Relaxed structures: Na(110) on LiF(001) (rock salt structure)

The metal film is strained to fit the substrate, and the learned potential PET-MAD placed it. DFT then relaxed the substrate's upper half and the film's two nearest planes, with the rest of the film rigid.

The strained film alone (24 Na atoms), relaxed in r2SCAN+rVV10:
24
Lattice="2.8095 5.619 0 -11.238 5.619 0 0 0 30.5724" pbc="T T F"
Na -0.945 4.645 16.509
Na -4.637 6.552 16.516
Na -0.49 0.939 16.59
Na -4.198 2.787 16.628
Na -7.905 4.649 16.584
Na -8.403 8.411 16.651
Na -2.764 5.649 19.438
Na -2.305 1.904 19.487
Na -6.04 3.775 19.485
Na 0.949 3.789 19.457
Na -9.793 5.642 19.451
Na -6.484 7.498 19.463
Na -0.416 0.988 22.381
Na -4.162 2.861 22.381
Na -7.908 4.734 22.381
Na -0.884 4.734 22.381
Na -4.63 6.607 22.381
Na -8.376 8.48 22.381
Na -2.289 1.924 25.358
Na -6.035 3.797 25.358
Na 0.989 3.797 25.358
Na -9.781 5.67 25.358
Na -2.757 5.67 25.358
Na -6.503 7.543 25.358

The substrate's slab alone (50 F and 50 Li atoms), relaxed in r2SCAN+rVV10:
100
Lattice="2.8095 5.619 0 -11.238 5.619 0 0 0 30.5724" pbc="T T F"
F -1.405 1.407 5.5
F -7.024 4.216 5.5
F -4.215 4.216 5.5
F -1.405 4.216 5.5
F 1.404 4.216 5.5
F -9.834 7.026 5.5
F -7.024 7.026 5.5
F -4.215 7.026 5.5
F -1.405 7.026 5.5
F -7.024 9.835 5.5
Li 0 0.003 5.559
Li -5.619 2.812 5.559
Li -2.809 2.812 5.559
Li 0 2.812 5.559
Li -8.428 5.622 5.559
Li -5.619 5.622 5.559
Li -2.809 5.622 5.559
Li 0 5.622 5.559
Li -8.428 8.431 5.559
Li -5.619 8.431 5.559
F 0 0.002 7.512
Li -1.404 1.407 7.5
F -5.619 2.812 7.512
F -2.809 2.812 7.512
F 0 2.811 7.512
Li -7.023 4.216 7.5
Li -4.214 4.216 7.5
Li -1.404 4.216 7.5
Li 1.405 4.216 7.5
F -8.428 5.621 7.512
F -5.619 5.621 7.512
F -2.809 5.621 7.512
F 0 5.621 7.512
Li -9.833 7.026 7.5
Li -7.023 7.026 7.5
Li -4.214 7.026 7.5
Li -1.404 7.026 7.5
F -8.428 8.431 7.512
F -5.619 8.431 7.512
Li -7.023 9.835 7.5
Li 0 0 9.497
F -1.405 1.405 9.497
Li -5.619 2.81 9.497
Li -2.81 2.809 9.497
Li 0 2.809 9.497
F -7.024 4.214 9.497
F -4.214 4.214 9.497
F -1.405 4.214 9.497
F 1.405 4.214 9.497
Li -8.428 5.619 9.497
Li -5.619 5.619 9.497
Li -2.809 5.619 9.497
Li 0 5.619 9.497
F -9.833 7.024 9.497
F -7.024 7.024 9.497
F -4.214 7.024 9.497
F -1.405 7.024 9.497
Li -8.428 8.428 9.497
Li -5.619 8.428 9.497
F -7.024 9.833 9.497
Li -1.408 1.402 11.489
F -2.812 2.807 11.477
F -0.003 2.807 11.477
Li -7.027 4.211 11.489
Li -4.217 4.211 11.489
Li -1.407 4.211 11.489
Li 1.402 4.211 11.489
F -8.431 5.616 11.477
F -5.622 5.616 11.477
F -2.812 5.616 11.477
F -0.003 5.616 11.477
F 2.807 5.616 11.477
Li -9.836 7.021 11.489
Li -7.027 7.021 11.489
Li -4.217 7.021 11.489
Li -1.407 7.021 11.489
F -8.431 8.426 11.477
F -5.622 8.426 11.477
F -2.812 8.426 11.477
Li -7.027 9.83 11.489
Li -2.814 2.808 13.426
Li -0.004 2.808 13.426
Li -8.433 5.617 13.426
Li -5.623 5.617 13.426
Li -2.814 5.617 13.426
Li -0.004 5.617 13.426
Li 2.805 5.617 13.426
Li -8.433 8.427 13.426
Li -5.623 8.427 13.426
Li -2.814 8.427 13.426
F -1.407 1.398 13.485
F -7.026 4.208 13.485
F -4.216 4.208 13.485
F -1.407 4.208 13.485
F 1.403 4.208 13.485
F -9.835 7.017 13.485
F -7.026 7.017 13.485
F -4.216 7.017 13.485
F -1.407 7.017 13.485
F -7.026 9.827 13.485

The strained film alone (24 Na atoms), relaxed in r2SCAN+rVV10:
24
Lattice="2.8095 5.619 0 -11.238 5.619 0 0 0 30.5724" pbc="T T F"
Na -0.407 0.952 15.725
Na -4.153 2.825 15.725
Na -7.899 4.698 15.725
Na -0.875 4.698 15.725
Na -4.621 6.571 15.725
Na -8.367 8.444 15.725
Na -2.28 1.889 18.702
Na -6.026 3.762 18.702
Na 0.998 3.762 18.702
Na -9.771 5.635 18.702
Na -2.748 5.635 18.702
Na -6.494 7.508 18.702
Na -0.407 0.952 21.678
Na -4.153 2.825 21.678
Na -7.899 4.698 21.678
Na -0.875 4.698 21.678
Na -4.621 6.571 21.678
Na -8.367 8.444 21.678
Na -2.28 1.889 24.654
Na -6.026 3.762 24.654
Na 0.998 3.762 24.654
Na -9.771 5.635 24.654
Na -2.748 5.635 24.654
Na -6.494 7.508 24.654
